Relaxed surfaces of SnPd2In3 (Pn-3m)

Miller indices refer to the conventional cell with roughly a = 6.4 Å. A slab's termination, or an adsorbate's site, needn't be the most stable one. Unless it was free, the lattice is the bulk crystal's, which may come from another functional.

A (111) slab with C added as an adsorbate (1 C, 18 In, 12 Pd and 6 Sn atoms), relaxed in RPBE with the first 20 atoms held:
37
Lattice="9.2993 0 0 4.6496 8.0534 0 0 0 23.831" pbc="T T F"
Sn 0 0 5.929
In 7 4.041 5.945
In 11.599 4.041 5.945
In 9.299 8.024 5.945
Pd 2.311 1.334 6.858
Pd 6.988 1.334 6.858
Pd 4.65 5.385 6.858
Pd 9.299 5.369 6.966
In 9.299 2.635 7.804
Sn 4.65 2.684 7.751
In 6.932 6.736 7.804
In 11.667 6.736 7.804
In 2.338 1.35 9.698
In 6.961 1.35 9.698
In 4.65 5.354 9.698
Sn 9.299 5.369 9.74
Pd 4.65 2.684 10.666
Pd 9.299 2.684 10.666
Pd 6.974 6.711 10.666
Pd 11.624 6.711 10.666
In 4.648 0.004 11.59
In 2.332 4.023 11.566
In 6.97 4.026 11.59
Sn 4.667 8.044 11.626
Sn 4.778 2.61 13.53
In 9.203 2.597 13.516
In 7.008 6.692 13.488
In 11.652 6.838 13.516
Pd 11.181 4.282 14.311
Pd 6.995 4.023 14.458
Pd 4.731 8.006 14.538
Pd 9.313 8.038 14.458
C 3.418 3.395 15.199
In 7.039 1.305 15.543
In 2.369 1.331 15.551
In 4.681 5.336 15.551
Sn 9.06 5.507 15.56

A (111) slab with C added as an adsorbate (1 C, 18 In, 12 Pd and 6 Sn atoms), relaxed in RPBE with the first 20 atoms held:
37
Lattice="9.2993 0 0 4.6496 8.0534 0 0 0 23.831" pbc="T T F"
Sn 0 0 5.929
In 7 4.041 5.945
In 11.599 4.041 5.945
In 9.299 8.024 5.945
Pd 2.311 1.334 6.858
Pd 6.988 1.334 6.858
Pd 4.65 5.385 6.858
Pd 9.299 5.369 6.966
In 9.299 2.635 7.804
Sn 4.65 2.684 7.751
In 6.932 6.736 7.804
In 11.667 6.736 7.804
In 2.338 1.35 9.698
In 6.961 1.35 9.698
In 4.65 5.354 9.698
Sn 9.299 5.369 9.74
Pd 4.65 2.684 10.666
Pd 9.299 2.684 10.666
Pd 6.974 6.711 10.666
Pd 11.624 6.711 10.666
Sn 9.295 0.002 11.46
In 4.651 0.026 11.624
In 2.359 4.007 11.637
In 6.953 4.012 11.624
Sn 4.635 2.693 13.514
In 9.367 2.876 13.533
In 7.108 6.634 13.499
In 11.492 6.556 13.533
Pd 8.872 0.247 14.144
Pd 6.992 4.014 14.478
Pd 9.32 8.044 14.478
Pd 2.403 3.982 14.611
C 5.691 7.452 15.159
Sn 9.317 5.358 15.507
In 2.318 1.281 15.562
In 6.787 1.45 15.601
In 4.7 5.405 15.562

A (111) slab with C added as an adsorbate (1 C, 18 In, 12 Pd and 6 Sn atoms), relaxed in RPBE with the first 20 atoms held:
37
Lattice="9.2993 0 0 4.6496 8.0534 0 0 0 23.831" pbc="T T F"
Sn 0 0 5.929
In 7 4.041 5.945
In 11.599 4.041 5.945
In 9.299 8.024 5.945
Pd 2.311 1.334 6.858
Pd 6.988 1.334 6.858
Pd 4.65 5.385 6.858
Pd 9.299 5.369 6.966
In 9.299 2.635 7.804
Sn 4.65 2.684 7.751
In 6.932 6.736 7.804
In 11.667 6.736 7.804
In 2.338 1.35 9.698
In 6.961 1.35 9.698
In 4.65 5.354 9.698
Sn 9.299 5.369 9.74
Pd 4.65 2.684 10.666
Pd 9.299 2.684 10.666
Pd 6.974 6.711 10.666
Pd 11.624 6.711 10.666
Sn 9.257 0.024 11.549
In 4.675 0.008 11.629
In 2.374 3.998 11.606
In 6.98 4 11.629
In 6.849 6.784 13.378
In 9.44 2.743 13.53
In 11.644 6.56 13.53
Sn 4.817 2.588 13.564
Pd 9.281 0.011 14.372
Pd 2.556 3.893 14.483
Pd 7.265 4.202 14.51
Pd 9.292 7.714 14.51
C 8.395 5.891 14.835
In 7.012 1.32 15.194
In 2.378 1.234 15.454
In 4.77 5.377 15.454
Sn 9.916 5.013 16.094

A (111) slab (18 In, 12 Pd and 6 Sn atoms), relaxed in RPBE with the first 20 atoms held:
36
Lattice="9.2993 0 0 4.6496 8.0534 0 0 0 23.831" pbc="T T F"
Sn 0 0 5.929
In 7 4.041 5.945
In 11.599 4.041 5.945
In 9.299 8.024 5.945
Pd 2.311 1.334 6.858
Pd 6.988 1.334 6.858
Pd 4.65 5.385 6.858
Pd 9.299 5.369 6.966
In 9.299 2.635 7.804
Sn 4.65 2.684 7.751
In 6.932 6.736 7.804
In 11.667 6.736 7.804
In 2.338 1.35 9.698
In 6.961 1.35 9.698
In 4.65 5.354 9.698
Sn 9.299 5.369 9.74
Pd 4.65 2.684 10.666
Pd 9.299 2.684 10.666
Pd 6.974 6.711 10.666
Pd 11.624 6.711 10.666
Sn 0.001 -0.001 11.58
In 4.647 0.022 11.607
In 2.344 4.015 11.607
In 6.954 4.018 11.607
Sn 4.647 2.686 13.541
In 9.291 2.758 13.523
In 7.029 6.68 13.521
In 11.557 6.681 13.523
Pd 9.288 0.006 14.343
Pd 6.976 4.035 14.467
Pd 11.607 4.036 14.456
Pd 9.293 8.048 14.467
In 2.281 1.325 15.353
In 7.001 1.327 15.367
In 4.643 5.415 15.353
Sn 9.292 5.373 15.435

A (111) slab with CH3 added as an adsorbate (1 C, 3 H, 18 In, 12 Pd and 6 Sn atoms), relaxed in RPBE with the first 20 atoms held:
40
Lattice="9.2993 0 0 4.6496 8.0534 0 0 0 23.831" pbc="T T F"
Sn 0 0 5.929
In 7 4.041 5.945
In 11.599 4.041 5.945
In 9.299 8.024 5.945
Pd 2.311 1.334 6.858
Pd 6.988 1.334 6.858
Pd 4.65 5.385 6.858
Pd 9.299 5.369 6.966
In 9.299 2.635 7.804
Sn 4.65 2.684 7.751
In 6.932 6.736 7.804
In 11.667 6.736 7.804
In 2.338 1.35 9.698
In 6.961 1.35 9.698
In 4.65 5.354 9.698
Sn 9.299 5.369 9.74
Pd 4.65 2.684 10.666
Pd 9.299 2.684 10.666
Pd 6.974 6.711 10.666
Pd 11.624 6.711 10.666
Sn 0.001 0 11.55
In 4.65 0.021 11.583
In 2.343 4.016 11.583
In 6.957 4.016 11.581
Sn 4.65 2.684 13.509
In 9.3 2.723 13.541
In 7.008 6.693 13.541
In 11.593 6.693 13.54
Pd 0.001 0.001 14.355
Pd 4.651 0 14.42
Pd 2.326 4.028 14.42
Pd 6.975 4.027 14.416
In 2.314 1.336 15.355
In 6.987 1.337 15.355
In 4.651 5.382 15.355
Sn 9.302 5.37 15.359
C 9.307 5.373 17.585
H 9.304 4.334 17.935
H 8.405 5.891 17.935
H 10.204 5.891 17.943
